Relaxed structures from a DFT study of MoO2I adsorbed on Si-terminated Mo5Si3(110)

They can include metastable forms and reference structures, such as a clean host or a free molecule. Learned potentials proposed many of the starting structures, and made any amorphous part.

A slab (IMo31O2Si24), relaxed in rev-vdW-DF2 with the first 21 atoms held:
58
Lattice="10.0396 0 0 -0.743 10.012 0 0 0 22.5" pbc="T T F"
Si 9.141 0.834 6
Si 7.344 2.503 6
Si 5.547 4.172 6
Si 3.75 5.84 6
Si 1.953 7.509 6
Si 0.156 9.178 6
Mo 6.842 0.161 7.01
Mo 1.4 1.508 7.01
Mo 3.248 3.498 7.01
Mo 7.846 4.845 7.01
Mo -0.346 6.835 7.01
Mo 4.251 8.183 7.01
Si 4.121 0.834 7.129
Si 0.527 4.172 7.129
Si 6.973 7.509 7.129
Mo 8.93 2.409 8.058
Mo 5.758 2.597 8.058
Mo 5.335 5.746 8.058
Mo 2.164 5.935 8.058
Mo 1.741 9.083 8.058
Mo 8.61 9.272 8.058
Mo 5.006 -0.001 9.409
Si 0.784 0.829 9.368
Si 7.458 0.826 9.366
Mo 3.248 1.65 9.434
Mo 1.44 3.325 9.368
Si 3.866 4.184 9.412
Si 7.222 4.188 9.409
Si 0.293 7.489 9.395
Si 3.6 7.494 9.392
Mo 6.088 8.318 9.42
Mo -0.342 4.993 9.457
Mo 7.865 6.681 9.453
Mo 8.907 2.378 10.746
Mo 5.749 2.611 10.741
Mo 1.697 9.102 10.735
Mo 8.598 9.278 10.708
Mo 5.364 5.741 10.763
Mo 2.158 5.891 10.838
Si 0.612 3.912 11.623
Mo 6.825 0.152 11.722
Mo 4.26 8.207 11.726
Si 4.171 0.779 11.781
Mo 1.411 1.426 11.8
Mo 3.289 3.401 11.841
Mo -0.406 6.906 11.812
Si 6.939 7.553 11.817
Mo 7.891 4.84 11.87
Si 9.093 0.787 12.783
Si 7.349 2.47 12.777
Si 5.587 4.143 12.802
Si 2.009 7.686 12.809
Si 0.096 9.163 12.84
Si 3.882 5.984 12.927
O 9.36 5.503 13.246
Mo 1.411 5.331 13.39
I 2.141 2.603 14.293
O 3.156 5.606 14.379

A slab (IMo31O2Si24), relaxed in rev-vdW-DF2 with the first 21 atoms held:
58
Lattice="10.0396 0 0 -0.743 10.012 0 0 0 22.5" pbc="T T F"
Si 9.141 0.834 6
Si 7.344 2.503 6
Si 5.547 4.172 6
Si 3.75 5.84 6
Si 1.953 7.509 6
Si 0.156 9.178 6
Mo 6.842 0.161 7.01
Mo 1.4 1.508 7.01
Mo 3.248 3.498 7.01
Mo 7.846 4.845 7.01
Mo -0.346 6.835 7.01
Mo 4.251 8.183 7.01
Si 4.121 0.834 7.129
Si 0.527 4.172 7.129
Si 6.973 7.509 7.129
Mo 8.93 2.409 8.058
Mo 5.758 2.597 8.058
Mo 5.335 5.746 8.058
Mo 2.164 5.935 8.058
Mo 1.741 9.083 8.058
Mo 8.61 9.272 8.058
Mo 5.01 0 9.409
Si 0.789 0.822 9.383
Si 7.449 0.834 9.367
Mo 3.241 1.655 9.443
Mo 1.432 3.323 9.377
Si 3.875 4.165 9.386
Si 7.215 4.172 9.396
Mo 7.858 6.677 9.443
Si 0.279 7.487 9.416
Si 3.615 7.504 9.37
Mo 6.096 8.321 9.427
Mo -0.356 4.983 9.453
Mo 8.942 2.355 10.72
Mo 5.344 5.761 10.735
Mo 2.202 5.889 10.742
Mo 1.717 9.121 10.747
Mo 8.602 9.247 10.71
Mo 5.725 2.61 10.752
Mo 6.849 0.146 11.718
Si 0.548 4.052 11.68
Mo 4.318 8.202 11.69
Si 4.172 0.79 11.774
Mo 1.376 1.511 11.849
Mo 3.193 3.485 11.833
Mo 7.806 4.791 11.781
Si 7 7.486 11.845
Mo -0.269 6.843 11.851
Si 9.095 0.793 12.777
Si 7.319 2.473 12.754
Si 5.55 4.189 12.801
Si 2.092 7.634 12.772
Si 0.1 9.155 12.798
O -0.347 4.979 12.94
Si 3.8 5.933 12.876
Mo 1.462 5.561 13.868
I 2.264 2.642 14.351
O 1.384 5.926 15.518

A slab (IMo31O2Si24), relaxed in rev-vdW-DF2 with the first 21 atoms held:
58
Lattice="10.0396 0 0 -0.743 10.012 0 0 0 22.5" pbc="T T F"
Si 9.141 0.834 6
Si 7.344 2.503 6
Si 5.547 4.172 6
Si 3.75 5.84 6
Si 1.953 7.509 6
Si 0.156 9.178 6
Mo 6.842 0.161 7.01
Mo 1.4 1.508 7.01
Mo 3.248 3.498 7.01
Mo 7.846 4.845 7.01
Mo -0.346 6.835 7.01
Mo 4.251 8.183 7.01
Si 4.121 0.834 7.129
Si 0.527 4.172 7.129
Si 6.973 7.509 7.129
Mo 8.93 2.409 8.058
Mo 5.758 2.597 8.058
Mo 5.335 5.746 8.058
Mo 2.164 5.935 8.058
Mo 1.741 9.083 8.058
Mo 8.61 9.272 8.058
Mo 5.017 0.007 9.42
Si 0.778 0.822 9.368
Si 7.456 0.857 9.388
Mo 3.239 1.667 9.434
Mo 1.405 3.348 9.438
Si 3.877 4.14 9.422
Si 7.208 4.168 9.37
Mo -0.356 4.988 9.42
Mo 7.854 6.681 9.408
Si 0.279 7.499 9.375
Si 3.617 7.511 9.377
Mo 6.081 8.334 9.442
Mo 5.312 5.792 10.713
Mo 2.179 5.882 10.729
Mo 1.748 9.056 10.742
Mo 8.555 9.259 10.72
Mo 8.958 2.412 10.752
Mo 5.801 2.631 10.789
Si 4.112 0.789 11.689
Mo 1.368 1.509 11.699
Mo 7.889 4.888 11.701
Mo -0.329 6.849 11.73
Mo 6.86 0.067 11.785
Si 0.511 4.196 11.838
Si 7.019 7.455 11.804
Mo 4.258 8.155 11.808
Mo 3.163 3.45 11.912
Si 0.155 9.172 12.748
Si 9.162 0.794 12.776
Si 5.665 4.387 12.798
Si 3.739 5.848 12.81
Si 1.923 7.462 12.774
Si 7.482 2.642 12.874
Mo 4.977 2.119 13.61
O 3.329 2.799 13.933
I 4.993 9.323 14.308
O 6.823 2.314 14.374

A slab (IMo31O2Si24), relaxed in rev-vdW-DF2 with the first 21 atoms held:
58
Lattice="10.0396 0 0 -0.743 10.012 0 0 0 22.5" pbc="T T F"
Si 9.141 0.834 6
Si 7.344 2.503 6
Si 5.547 4.172 6
Si 3.75 5.84 6
Si 1.953 7.509 6
Si 0.156 9.178 6
Mo 6.842 0.161 7.01
Mo 1.4 1.508 7.01
Mo 3.248 3.498 7.01
Mo 7.846 4.845 7.01
Mo -0.346 6.835 7.01
Mo 4.251 8.183 7.01
Si 4.121 0.834 7.129
Si 0.527 4.172 7.129
Si 6.973 7.509 7.129
Mo 8.93 2.409 8.058
Mo 5.758 2.597 8.058
Mo 5.335 5.746 8.058
Mo 2.164 5.935 8.058
Mo 1.741 9.083 8.058
Mo 8.61 9.272 8.058
Mo 4.992 0.006 9.403
Si 0.778 0.83 9.377
Si 7.459 0.834 9.373
Mo 3.23 1.663 9.437
Si 3.867 4.19 9.383
Si 7.22 4.165 9.375
Mo -0.356 5 9.428
Mo 7.847 6.69 9.427
Si 0.298 7.501 9.372
Si 3.607 7.495 9.382
Mo 6.082 8.323 9.426
Mo 1.405 3.346 9.467
Mo 8.944 2.404 10.737
Mo 5.719 2.586 10.728
Mo 1.708 9.114 10.747
Mo 8.592 9.258 10.711
Mo 5.367 5.747 10.753
Mo 2.176 5.913 10.79
Mo 6.826 0.153 11.717
Mo 7.829 4.859 11.715
Mo -0.392 6.846 11.698
Mo 4.25 8.218 11.713
Si 4.154 0.782 11.786
Mo 1.393 1.466 11.819
Mo 3.256 3.412 11.78
Si 0.442 4.21 11.811
Si 6.964 7.518 11.853
Si 7.343 2.495 12.744
Si 9.091 0.808 12.768
Si 5.572 4.122 12.77
Si 3.87 5.958 12.836
Si 1.979 7.625 12.834
Si 0.075 9.14 12.798
Mo 1.341 5.405 13.861
I 2.201 2.598 14.298
O 3.279 5.588 14.346
O 0.115 5.677 14.993
